Relaxed structures from a DFT study of an adlayer of (CH3)3CN on Si-terminated Mo3Si(110)

They can include metastable forms and reference structures, such as a clean host or a free molecule. Learned potentials proposed many of the starting structures, and made any amorphous part.

A slab (C16H36Mo72N4Si36), relaxed in rev-vdW-DF2 with the first 48 atoms held:
164
Lattice="14.6733 0 0 -4.8911 13.8341 0 0 0 25" pbc="T T F"
Si 7.337 0 6
Si 3.261 1.153 6
Si -0.815 2.306 6
Si 9.782 3.459 6
Si 5.706 4.611 6
Si 1.63 5.764 6
Si -2.446 6.917 6
Si 8.152 8.07 6
Si 4.076 9.223 6
Si 0 10.376 6
Si -4.076 11.528 6
Si 6.522 12.681 6
Mo 0.815 0.288 6.865
Mo 9.782 0.865 6.865
Mo 7.337 2.594 6.865
Mo 1.63 3.17 6.865
Mo -0.815 4.9 6.865
Mo 8.152 5.476 6.865
Mo 5.706 7.205 6.865
Mo 0 7.782 6.865
Mo -2.446 9.511 6.865
Mo 6.521 10.087 6.865
Mo 4.076 11.817 6.865
Mo -1.63 12.393 6.865
Mo 5.299 0.576 7.729
Mo 12.635 0.576 7.729
Mo 4.484 2.882 7.729
Mo 11.82 2.882 7.729
Mo 3.668 5.188 7.729
Mo 11.005 5.188 7.729
Mo 2.853 7.493 7.729
Mo 10.19 7.493 7.729
Mo 2.038 9.799 7.729
Mo 9.375 9.799 7.729
Mo 1.223 12.105 7.729
Mo 8.559 12.105 7.729
Mo 8.152 0.288 8.594
Mo 2.446 0.865 8.594
Mo 0 2.594 8.594
Mo 8.967 3.17 8.594
Mo 6.522 4.9 8.594
Mo 0.815 5.476 8.594
Mo -1.63 7.205 8.594
Mo 7.337 7.782 8.594
Mo 4.891 9.511 8.594
Mo -0.815 10.087 8.594
Mo -3.261 11.817 8.594
Mo 5.706 12.393 8.594
Si 0.005 0.001 9.443
Si 10.595 1.147 9.441
Si 2.454 3.445 9.431
Si -1.604 4.614 9.44
Si 8.965 5.766 9.43
Si 4.904 6.918 9.426
Si 0.806 8.067 9.427
Si -3.258 9.224 9.44
Si 7.317 10.374 9.435
Si 3.258 11.549 9.429
Si 6.538 2.315 9.458
Si -0.829 12.675 9.458
Mo 4.175 1.454 10.313
Mo 12.959 1.971 10.348
Mo 10.682 3.777 10.313
Mo 2.546 6.056 10.317
Mo 9.051 8.393 10.313
Mo 3.155 8.928 10.31
Mo 0.901 10.712 10.345
Mo 9.685 11.203 10.309
Mo 7.424 12.998 10.313
Mo 1.535 13.536 10.314
Mo 4.811 4.279 10.35
Mo 11.321 6.608 10.351
Mo 1.261 1.724 11.14
Mo -0.348 6.328 11.149
Mo 6.968 6.378 11.148
Mo 6.074 8.665 11.128
Mo 5.248 10.953 11.146
Mo 4.471 13.276 11.15
Mo 8.591 1.77 11.169
Mo 0.478 4.042 11.174
Mo 7.78 4.066 11.167
Mo -1.233 8.613 11.151
Mo -2.071 10.918 11.162
Mo -2.883 13.219 11.163
Mo 12.326 4.343 12.053
Mo 4.162 6.71 12.071
Mo 1.567 8.291 12.076
Mo 8.071 10.655 12.106
Mo 9.028 13.598 12.145
Mo 11.408 1.368 12.198
Mo 5.771 2.1 12.161
Mo 3.266 3.643 12.197
Mo 9.726 6.113 12.191
Mo 10.672 8.913 12.157
Mo 2.456 11.345 12.188
Mo -0.059 12.891 12.157
Si 7.302 0.108 12.668
Si 3.303 1.045 12.671
Si -0.783 2.391 12.681
Si 9.904 3.507 12.71
Si 5.717 4.731 12.682
Si 1.782 5.765 12.713
Si -2.374 6.824 12.694
Si 8.12 8.168 12.654
Si 3.966 9.243 12.695
Si 0 10.266 12.682
Si 10.498 11.483 12.722
Si 6.523 12.62 12.653
N 13.154 1.117 13.665
N 4.983 3.454 13.672
N 10.92 7.363 13.671
N 0.737 11.544 13.668
H 0.494 0.118 15.141
C 13.21 1.082 15.156
H 0.561 1.898 15.218
H 6.867 2.289 15.197
C 5.019 3.448 15.165
H 7.117 4.052 15.236
C 10.905 7.385 15.163
H -3.072 9.443 15.228
H -1.399 11.053 15.238
C 0.72 11.565 15.161
H -1.075 12.803 15.221
H 4.475 1.343 15.337
H 5.135 5.624 15.345
H 8.771 6.967 15.349
H -1.761 8.232 15.271
H 9.176 8.707 15.33
H 8.016 12.761 15.31
H 1.337 13.652 15.32
H 11.519 2.438 15.406
H 3.089 2.463 15.407
H 13.102 3.253 15.354
H 3.474 4.977 15.367
H 10.65 5.225 15.351
H 12.35 5.759 15.362
H 0.531 9.396 15.358
H 2.213 9.985 15.358
H 2.687 12.486 15.377
H 6.511 13.719 15.402
C 0.013 1.01 15.574
C 6.475 3.234 15.605
C -2.779 8.46 15.629
C -0.722 11.836 15.614
C 4.139 2.321 15.711
C 12.571 2.357 15.719
C 4.506 4.79 15.702
C 11.332 6.014 15.703
C 9.505 7.718 15.684
C 1.192 10.21 15.702
C 1.645 12.664 15.691
C 7.574 13.693 15.694
H 0.104 0.965 16.67
H 6.547 3.205 16.703
H -2.754 8.52 16.728
H -0.787 11.854 16.713
H 4.183 2.308 16.811
H 12.615 2.354 16.819
H 4.526 4.792 16.802
H 11.33 6.019 16.804
H 9.51 7.728 16.785
H 1.185 10.214 16.803
H 1.612 12.681 16.791
H 7.628 13.678 16.793

A slab (C16H36Mo72N4Si36), relaxed in rev-vdW-DF2 with the first 48 atoms held:
164
Lattice="14.6733 0 0 -4.8911 13.8341 0 0 0 25" pbc="T T F"
Si 7.337 0 6
Si 3.261 1.153 6
Si -0.815 2.306 6
Si 9.782 3.459 6
Si 5.706 4.611 6
Si 1.63 5.764 6
Si -2.446 6.917 6
Si 8.152 8.07 6
Si 4.076 9.223 6
Si 0 10.376 6
Si -4.076 11.528 6
Si 6.522 12.681 6
Mo 0.815 0.288 6.865
Mo 9.782 0.865 6.865
Mo 7.337 2.594 6.865
Mo 1.63 3.17 6.865
Mo -0.815 4.9 6.865
Mo 8.152 5.476 6.865
Mo 5.706 7.205 6.865
Mo 0 7.782 6.865
Mo -2.446 9.511 6.865
Mo 6.521 10.087 6.865
Mo 4.076 11.817 6.865
Mo -1.63 12.393 6.865
Mo 5.299 0.576 7.729
Mo 12.635 0.576 7.729
Mo 4.484 2.882 7.729
Mo 11.82 2.882 7.729
Mo 3.668 5.188 7.729
Mo 11.005 5.188 7.729
Mo 2.853 7.493 7.729
Mo 10.19 7.493 7.729
Mo 2.038 9.799 7.729
Mo 9.375 9.799 7.729
Mo 1.223 12.105 7.729
Mo 8.559 12.105 7.729
Mo 8.152 0.288 8.594
Mo 2.446 0.865 8.594
Mo 0 2.594 8.594
Mo 8.967 3.17 8.594
Mo 6.522 4.9 8.594
Mo 0.815 5.476 8.594
Mo -1.63 7.205 8.594
Mo 7.337 7.782 8.594
Mo 4.891 9.511 8.594
Mo -0.815 10.087 8.594
Mo -3.261 11.817 8.594
Mo 5.706 12.393 8.594
Si 0.001 -0.001 9.446
Si 10.591 1.146 9.44
Si 2.448 3.445 9.432
Si -1.607 4.611 9.439
Si 8.969 5.764 9.443
Si 4.903 6.923 9.429
Si 0.804 8.07 9.423
Si -3.256 9.222 9.428
Si 7.314 10.37 9.439
Si 3.253 11.549 9.428
Si 6.537 2.316 9.457
Si -0.829 12.675 9.457
Mo 4.171 1.458 10.311
Mo 12.956 1.978 10.345
Mo 10.69 3.77 10.312
Mo 4.808 4.281 10.348
Mo 2.548 6.056 10.316
Mo 11.328 6.6 10.318
Mo 9.058 8.386 10.348
Mo 3.157 8.928 10.311
Mo 0.899 10.714 10.346
Mo 9.694 11.195 10.31
Mo 7.421 13.003 10.316
Mo 1.53 13.539 10.316
Mo 1.247 1.731 11.142
Mo -0.365 6.338 11.128
Mo -1.252 8.624 11.141
Mo 5.235 10.964 11.147
Mo 4.454 13.284 11.148
Mo 8.584 1.781 11.17
Mo 0.466 4.053 11.174
Mo 7.775 4.079 11.166
Mo 6.948 6.389 11.153
Mo 6.056 8.676 11.15
Mo -2.075 10.933 11.163
Mo -2.889 13.229 11.162
Mo 12.3 4.388 12.079
Mo 4.148 6.715 12.074
Mo 1.552 8.296 12.073
Mo 8.045 10.699 12.083
Mo 11.39 1.381 12.187
Mo 5.759 2.109 12.161
Mo 3.253 3.657 12.188
Mo 9.704 6.09 12.167
Mo 10.659 8.891 12.181
Mo 2.442 11.359 12.198
Mo -0.071 12.9 12.158
Mo 9.015 13.61 12.156
Si 7.29 0.119 12.673
Si 3.292 1.056 12.668
Si -0.809 2.418 12.676
Si 9.887 3.529 12.719
Si 5.709 4.739 12.685
Si 1.754 5.777 12.706
Si -2.414 6.861 12.657
Si 8.084 8.206 12.69
Si 3.935 9.255 12.703
Si -0.009 10.273 12.678
Si 10.48 11.503 12.714
Si 6.498 12.648 12.655
N 13.136 1.14 13.661
N 4.965 3.463 13.67
N 9.457 7.65 13.666
N 0.717 11.551 13.671
H 0.451 0.118 15.154
C 13.183 1.113 15.153
H 0.547 1.898 15.218
H 6.7 2.12 15.244
C 4.971 3.447 15.163
H 8.589 5.643 15.215
C 9.465 7.633 15.159
H -1.388 10.818 15.221
C 0.668 11.559 15.163
H -1.253 12.594 15.17
H 4.236 1.397 15.325
H 13.101 3.29 15.34
H 7.113 3.85 15.255
H 3.563 5.107 15.339
H 11.078 6.17 15.325
H 7.39 6.966 15.268
H 0.7 9.38 15.338
H 8.174 9.388 15.337
H 7.957 12.798 15.318
H 1.062 13.693 15.329
H 11.508 2.493 15.393
H 2.957 2.64 15.362
H 5.275 5.603 15.362
H 11.625 7.871 15.366
H 9.915 9.759 15.357
H 2.311 10.14 15.389
H 2.523 12.676 15.424
H 6.465 13.779 15.395
C -0.017 1.021 15.578
C 6.394 3.105 15.629
C 8.384 6.646 15.622
C -0.804 11.679 15.589
C 3.982 2.404 15.689
C 12.56 2.401 15.707
C 4.566 4.828 15.697
C 10.829 7.179 15.687
C 9.156 9.036 15.695
C 1.263 10.254 15.707
C 1.462 12.745 15.713
C 7.525 13.738 15.694
H 0.068 0.983 16.675
H 6.448 3.09 16.728
H 8.357 6.583 16.721
H -0.887 11.711 16.686
H 4.002 2.39 16.79
H 12.601 2.402 16.807
H 4.559 4.824 16.798
H 10.813 7.161 16.788
H 9.14 9.028 16.795
H 1.225 10.248 16.807
H 1.403 12.759 16.812
H 7.573 13.73 16.793

A slab (C16H36Mo72N4Si36), relaxed in rev-vdW-DF2 with the first 48 atoms held:
164
Lattice="14.6733 0 0 -4.8911 13.8341 0 0 0 25" pbc="T T F"
Si 7.337 0 6
Si 3.261 1.153 6
Si -0.815 2.306 6
Si 9.782 3.459 6
Si 5.706 4.611 6
Si 1.63 5.764 6
Si -2.446 6.917 6
Si 8.152 8.07 6
Si 4.076 9.223 6
Si 0 10.376 6
Si -4.076 11.528 6
Si 6.522 12.681 6
Mo 0.815 0.288 6.865
Mo 9.782 0.865 6.865
Mo 7.337 2.594 6.865
Mo 1.63 3.17 6.865
Mo -0.815 4.9 6.865
Mo 8.152 5.476 6.865
Mo 5.706 7.205 6.865
Mo 0 7.782 6.865
Mo -2.446 9.511 6.865
Mo 6.521 10.087 6.865
Mo 4.076 11.817 6.865
Mo -1.63 12.393 6.865
Mo 5.299 0.576 7.729
Mo 12.635 0.576 7.729
Mo 4.484 2.882 7.729
Mo 11.82 2.882 7.729
Mo 3.668 5.188 7.729
Mo 11.005 5.188 7.729
Mo 2.853 7.493 7.729
Mo 10.19 7.493 7.729
Mo 2.038 9.799 7.729
Mo 9.375 9.799 7.729
Mo 1.223 12.105 7.729
Mo 8.559 12.105 7.729
Mo 8.152 0.288 8.594
Mo 2.446 0.865 8.594
Mo 0 2.594 8.594
Mo 8.967 3.17 8.594
Mo 6.522 4.9 8.594
Mo 0.815 5.476 8.594
Mo -1.63 7.205 8.594
Mo 7.337 7.782 8.594
Mo 4.891 9.511 8.594
Mo -0.815 10.087 8.594
Mo -3.261 11.817 8.594
Mo 5.706 12.393 8.594
Si -0.003 0.02 9.429
Si 6.527 2.307 9.443
Si 2.443 3.452 9.441
Si 8.976 5.75 9.431
Si 4.917 6.92 9.44
Si 0.813 8.072 9.431
Si -3.248 9.224 9.426
Si 7.327 10.373 9.427
Si 3.263 11.53 9.44
Si -0.835 12.68 9.435
Si 10.584 1.146 9.458
Si -1.613 4.621 9.458
Mo 4.163 1.469 10.314
Mo 12.947 2.008 10.314
Mo 10.697 3.76 10.313
Mo 4.808 4.276 10.348
Mo 2.53 6.083 10.313
Mo 9.068 8.361 10.317
Mo 0.899 10.698 10.313
Mo 9.677 11.233 10.31
Mo 7.422 13.018 10.345
Mo 1.534 13.509 10.309
Mo 11.332 6.584 10.35
Mo 3.169 8.914 10.351
Mo 1.21 1.748 11.15
Mo 7.782 4.03 11.14
Mo 6.173 8.633 11.15
Mo -1.184 8.684 11.148
Mo -2.078 10.971 11.128
Mo -2.903 13.258 11.146
Mo 8.53 1.69 11.162
Mo 0.439 4.076 11.169
Mo 7 6.348 11.174
Mo -0.372 6.372 11.167
Mo 5.289 10.918 11.151
Mo 4.451 13.224 11.162
Mo 5.77 2.071 12.142
Mo 4.174 6.649 12.053
Mo 10.683 9.016 12.071
Mo 8.089 10.597 12.076
Mo -0.081 12.961 12.106
Mo 11.354 1.363 12.157
Mo 3.257 3.672 12.199
Mo 12.294 4.406 12.161
Mo 9.788 5.949 12.198
Mo 1.574 8.418 12.191
Mo 2.52 11.219 12.157
Mo 8.977 13.65 12.188
Si 3.262 1.091 12.654
Si -0.85 2.413 12.668
Si 9.824 3.351 12.671
Si 5.737 4.697 12.682
Si 1.753 5.812 12.71
Si -2.435 7.036 12.682
Si 8.304 8.07 12.713
Si 4.147 9.13 12.694
Si -0.031 10.473 12.654
Si 10.487 11.549 12.696
Si 6.521 12.572 12.682
Si 2.347 13.789 12.722
N 12.151 0.015 13.669
N 5.007 3.419 13.665
N 11.506 5.758 13.673
N 2.768 9.668 13.671
H 7.083 2.543 15.123
C 12.135 0.035 15.161
H 10.346 1.281 15.224
C 5.067 3.381 15.156
H 7.037 4.324 15.227
H -1.269 4.612 15.193
C 11.543 5.75 15.165
H -1.039 6.377 15.235
C 2.75 9.689 15.163
H 3.418 11.757 15.234
H 5.122 13.368 15.24
H 4.902 1.212 15.303
H 12.765 2.117 15.321
H 11.025 3.64 15.335
H 2.526 7.525 15.346
H 11.635 7.927 15.347
H 0.623 9.241 15.346
H 4.746 10.563 15.271
H 1.002 10.987 15.328
H 14.107 0.943 15.376
H 3.34 2.07 15.401
H 3.295 4.624 15.421
H 9.625 4.742 15.407
H 4.82 5.541 15.352
H 9.982 7.262 15.372
H 4.218 8.084 15.367
H 7.042 11.701 15.358
H 8.727 12.28 15.354
C 10.694 0.312 15.616
C 6.547 3.397 15.57
C -1.671 5.552 15.603
C 3.726 10.777 15.631
C 13.067 1.127 15.691
C 4.402 2.112 15.691
C 4.354 4.613 15.724
C 10.677 4.613 15.71
C 11.017 7.087 15.704
C 3.194 8.323 15.703
C 1.345 10.003 15.682
C 7.708 12.51 15.701
H 10.631 0.33 16.715
H 6.643 3.34 16.665
H -1.598 5.521 16.701
H 3.751 10.832 16.73
H 13.035 1.144 16.792
H 4.458 2.099 16.79
H 4.408 4.615 16.823
H 10.722 4.599 16.81
H 11.039 7.088 16.805
H 3.185 8.326 16.804
H 1.348 10.013 16.783
H 7.703 12.514 16.802

A slab (C16H36Mo72N4Si36), relaxed in rev-vdW-DF2 with the first 48 atoms held:
164
Lattice="14.6733 0 0 -4.8911 13.8341 0 0 0 25" pbc="T T F"
Si 7.337 0 6
Si 3.261 1.153 6
Si -0.815 2.306 6
Si 9.782 3.459 6
Si 5.706 4.611 6
Si 1.63 5.764 6
Si -2.446 6.917 6
Si 8.152 8.07 6
Si 4.076 9.223 6
Si 0 10.376 6
Si -4.076 11.528 6
Si 6.522 12.681 6
Mo 0.815 0.288 6.865
Mo 9.782 0.865 6.865
Mo 7.337 2.594 6.865
Mo 1.63 3.17 6.865
Mo -0.815 4.9 6.865
Mo 8.152 5.476 6.865
Mo 5.706 7.205 6.865
Mo 0 7.782 6.865
Mo -2.446 9.511 6.865
Mo 6.521 10.087 6.865
Mo 4.076 11.817 6.865
Mo -1.63 12.393 6.865
Mo 5.299 0.576 7.729
Mo 12.635 0.576 7.729
Mo 4.484 2.882 7.729
Mo 11.82 2.882 7.729
Mo 3.668 5.188 7.729
Mo 11.005 5.188 7.729
Mo 2.853 7.493 7.729
Mo 10.19 7.493 7.729
Mo 2.038 9.799 7.729
Mo 9.375 9.799 7.729
Mo 1.223 12.105 7.729
Mo 8.559 12.105 7.729
Mo 8.152 0.288 8.594
Mo 2.446 0.865 8.594
Mo 0 2.594 8.594
Mo 8.967 3.17 8.594
Mo 6.522 4.9 8.594
Mo 0.815 5.476 8.594
Mo -1.63 7.205 8.594
Mo 7.337 7.782 8.594
Mo 4.891 9.511 8.594
Mo -0.815 10.087 8.594
Mo -3.261 11.817 8.594
Mo 5.706 12.393 8.594
Si 0.005 0.001 9.444
Si 10.595 1.146 9.441
Si 2.454 3.445 9.431
Si -1.604 4.614 9.44
Si 8.965 5.766 9.43
Si 4.904 6.918 9.426
Si 0.806 8.067 9.427
Si -3.258 9.224 9.44
Si 7.317 10.374 9.435
Si 3.258 11.549 9.429
Si 6.538 2.315 9.458
Si -0.829 12.675 9.458
Mo 4.175 1.454 10.313
Mo 12.96 1.971 10.348
Mo 10.682 3.777 10.312
Mo 2.546 6.055 10.317
Mo 9.051 8.393 10.313
Mo 3.155 8.928 10.31
Mo 0.901 10.712 10.345
Mo 9.685 11.204 10.309
Mo 7.424 12.998 10.313
Mo 1.535 13.536 10.314
Mo 4.811 4.278 10.351
Mo 11.321 6.608 10.352
Mo 1.261 1.724 11.14
Mo -0.349 6.327 11.15
Mo 6.968 6.378 11.148
Mo 6.074 8.665 11.128
Mo 5.249 10.953 11.146
Mo 8.591 1.77 11.169
Mo 0.478 4.042 11.174
Mo 7.78 4.066 11.167
Mo -1.233 8.612 11.151
Mo -2.071 10.918 11.162
Mo -2.883 13.219 11.163
Mo 4.471 13.276 11.15
Mo 12.326 4.343 12.053
Mo 4.161 6.71 12.071
Mo 1.567 8.291 12.076
Mo 8.071 10.655 12.106
Mo 9.027 13.598 12.145
Mo 11.407 1.368 12.198
Mo 5.772 2.1 12.16
Mo 3.266 3.643 12.199
Mo 9.725 6.113 12.192
Mo 10.673 8.914 12.155
Mo 2.456 11.344 12.187
Mo -0.058 12.892 12.158
Si 7.302 0.108 12.668
Si 3.303 1.045 12.671
Si -0.783 2.391 12.681
Si 9.904 3.507 12.709
Si 5.717 4.731 12.682
Si 1.783 5.764 12.713
Si -2.375 6.824 12.695
Si 8.12 8.167 12.654
Si 3.966 9.243 12.696
Si -0.001 10.266 12.682
Si 10.498 11.483 12.722
Si 6.523 12.62 12.653
N 13.153 1.118 13.665
N 4.986 3.453 13.673
N 10.919 7.365 13.67
N 0.739 11.542 13.669
H 0.496 0.127 15.143
C 13.207 1.082 15.157
H 0.554 1.908 15.223
H 6.892 2.311 15.182
C 5.027 3.444 15.165
H 7.118 4.077 15.229
C 10.906 7.392 15.163
H -3.006 9.427 15.215
H -1.404 11.097 15.248
C 0.726 11.562 15.162
H -1.041 12.839 15.223
H 4.517 1.332 15.335
H 5.114 5.621 15.347
H -1.733 8.175 15.267
H 9.217 8.765 15.325
H 8.024 12.76 15.31
H 1.393 13.633 15.322
H 3.114 2.43 15.415
H 11.509 2.429 15.405
H 13.088 3.252 15.354
H 3.463 4.951 15.379
H 10.584 5.241 15.36
H 12.299 5.721 15.359
H 8.761 7.038 15.358
H 0.482 9.398 15.361
H 2.179 9.945 15.351
H 2.714 12.434 15.368
H 6.514 13.709 15.4
C 0.01 1.016 15.576
C 6.489 3.249 15.597
C -2.744 8.438 15.623
C -0.708 11.866 15.618
C 4.167 2.304 15.713
C 12.562 2.354 15.719
C 4.5 4.778 15.707
C 11.292 6.01 15.705
C 9.518 7.77 15.685
C 1.166 10.195 15.701
C 1.68 12.637 15.689
C 7.576 13.689 15.693
H 0.099 0.97 16.672
H 6.567 3.215 16.694
H -2.718 8.504 16.721
H -0.768 11.889 16.718
H 4.217 2.289 16.812
H 12.604 2.352 16.819
H 4.526 4.779 16.807
H 11.296 6.02 16.806
H 9.528 7.787 16.786
H 1.165 10.201 16.801
H 1.653 12.652 16.79
H 7.628 13.674 16.793

A slab (C20H45Mo72N5Si36), relaxed in rev-vdW-DF2 with the first 48 atoms held:
178
Lattice="14.6733 0 0 -4.8911 13.8341 0 0 0 25" pbc="T T F"
Si 7.337 0 6
Si 3.261 1.153 6
Si -0.815 2.306 6
Si 9.782 3.459 6
Si 5.706 4.611 6
Si 1.63 5.764 6
Si -2.446 6.917 6
Si 8.152 8.07 6
Si 4.076 9.223 6
Si 0 10.376 6
Si -4.076 11.528 6
Si 6.522 12.681 6
Mo 0.815 0.288 6.865
Mo 9.782 0.865 6.865
Mo 7.337 2.594 6.865
Mo 1.63 3.17 6.865
Mo -0.815 4.9 6.865
Mo 8.152 5.476 6.865
Mo 5.706 7.205 6.865
Mo 0 7.782 6.865
Mo -2.446 9.511 6.865
Mo 6.521 10.087 6.865
Mo 4.076 11.817 6.865
Mo -1.63 12.393 6.865
Mo 5.299 0.576 7.729
Mo 12.635 0.576 7.729
Mo 4.484 2.882 7.729
Mo 11.82 2.882 7.729
Mo 3.668 5.188 7.729
Mo 11.005 5.188 7.729
Mo 2.853 7.493 7.729
Mo 10.19 7.493 7.729
Mo 2.038 9.799 7.729
Mo 9.375 9.799 7.729
Mo 1.223 12.105 7.729
Mo 8.559 12.105 7.729
Mo 8.152 0.288 8.594
Mo 2.446 0.865 8.594
Mo 0 2.594 8.594
Mo 8.967 3.17 8.594
Mo 6.522 4.9 8.594
Mo 0.815 5.476 8.594
Mo -1.63 7.205 8.594
Mo 7.337 7.782 8.594
Mo 4.891 9.511 8.594
Mo -0.815 10.087 8.594
Mo -3.261 11.817 8.594
Mo 5.706 12.393 8.594
Si 14.669 0.005 9.436
Si 6.533 2.303 9.433
Si 2.455 3.46 9.429
Si 8.964 5.758 9.416
Si 4.893 6.923 9.42
Si 11.409 9.229 9.422
Si 7.327 10.38 9.443
Si -0.832 12.671 9.435
Si 10.585 1.138 9.455
Si -1.592 4.636 9.493
Si 0.786 8.043 9.465
Si 3.261 11.532 9.451
Mo 4.176 1.478 10.341
Mo 12.96 1.99 10.302
Mo 10.688 3.756 10.281
Mo 4.806 4.285 10.314
Mo 2.52 6.106 10.309
Mo 11.339 6.605 10.333
Mo 9.058 8.403 10.328
Mo 3.16 8.916 10.347
Mo 0.898 10.684 10.319
Mo 9.679 11.24 10.323
Mo 1.546 13.521 10.314
Mo 7.417 12.996 10.364
Mo 1.239 1.718 11.126
Mo 0.496 4.046 11.14
Mo 7.75 3.976 11.137
Mo 6.927 6.288 11.096
Mo -1.231 8.63 11.134
Mo 6.147 8.616 11.132
Mo -2.096 10.918 11.124
Mo -2.88 13.241 11.145
Mo 8.564 1.688 11.197
Mo 5.293 10.914 11.168
Mo 4.471 13.22 11.174
Mo -0.388 6.325 11.417
Mo 9.678 5.947 12.023
Mo 11.374 1.375 12.138
Mo 12.341 4.279 12.127
Mo 4.206 6.602 12.073
Mo -0.069 12.874 12.07
Mo 5.736 2.06 12.189
Mo 3.219 3.655 12.155
Mo 1.577 8.411 12.208
Mo 10.58 9.021 12.204
Mo 8.096 10.54 12.154
Mo 2.524 11.204 12.155
Mo 8.978 13.62 12.209
Si -0.783 2.35 12.631
Si 3.284 1.008 12.677
Si 9.885 3.444 12.687
Si 5.712 4.62 12.662
Si 1.836 5.783 12.707
Si 11.989 6.997 12.735
Si 8.154 7.908 12.654
Si 4.144 9.088 12.696
Si -0.064 10.387 12.654
Si 10.535 11.601 12.686
Si 6.558 12.535 12.748
Si 2.352 13.755 12.72
N -1.486 5.858 13.351
N 12.093 0.083 13.678
N 3.997 2.294 13.664
N 8.889 9.158 13.673
N 2.777 9.68 13.668
H -0.012 3.972 14.658
C -1.189 5.801 14.83
H -0.13 7.69 14.756
H 0.971 5.432 14.94
H 9.882 0.553 15.145
H 10.81 2.073 15.13
H 3.77 11.688 15.143
C 12.047 0.27 15.166
H 13.342 2.031 15.224
C 3.963 2.302 15.157
H 1.846 2.807 15.152
H 12.141 4.131 15.224
C 0.018 4.936 15.186
H 8.793 6.895 15.229
H -1.836 7.858 15.231
C 8.905 9.081 15.164
C 2.771 9.755 15.159
H 7.025 10.167 15.206
H 4.878 10.29 15.23
H 4.552 0.204 15.316
H 2.17 1.058 15.27
H 3.806 4.472 15.312
H 11.333 5.709 15.259
C -0.94 7.224 15.34
H 10.446 7.559 15.288
H 6.847 8.403 15.33
H 9.596 11.151 15.347
H 1.288 11.346 15.289
H 14.208 0.477 15.372
H 5.912 1.349 15.383
H 5.477 3.855 15.409
H 2.2 7.666 15.43
H 3.958 7.936 15.398
H 0.594 9.707 15.38
H 10.883 9.937 15.442
C 10.78 1.053 15.542
C 12.259 5.184 15.526
H 7.963 12.131 15.544
C 2.513 2.054 15.598
C 9.414 7.714 15.63
C 7.461 9.262 15.647
C 3.914 10.687 15.582
H 6.181 12.209 15.583
C 13.291 1.02 15.653
C 4.869 1.189 15.697
C 4.433 3.654 15.699
C 2.998 8.355 15.744
C 9.842 10.152 15.731
C 1.451 10.33 15.678
C 7.106 12.741 15.85
H 0.022 4.743 16.271
H -0.651 7.211 16.402
H 10.689 1.118 16.638
H 12.385 5.223 16.62
H 2.422 2.106 16.694
H 9.395 7.657 16.729
H 7.412 9.338 16.744
H 3.956 10.782 16.678
H 13.263 1.117 16.75
H 4.83 1.167 16.797
H 4.376 3.653 16.798
H 3.014 8.399 16.844
H 9.78 10.171 16.83
H 1.477 10.375 16.777
H 7.131 12.854 16.946
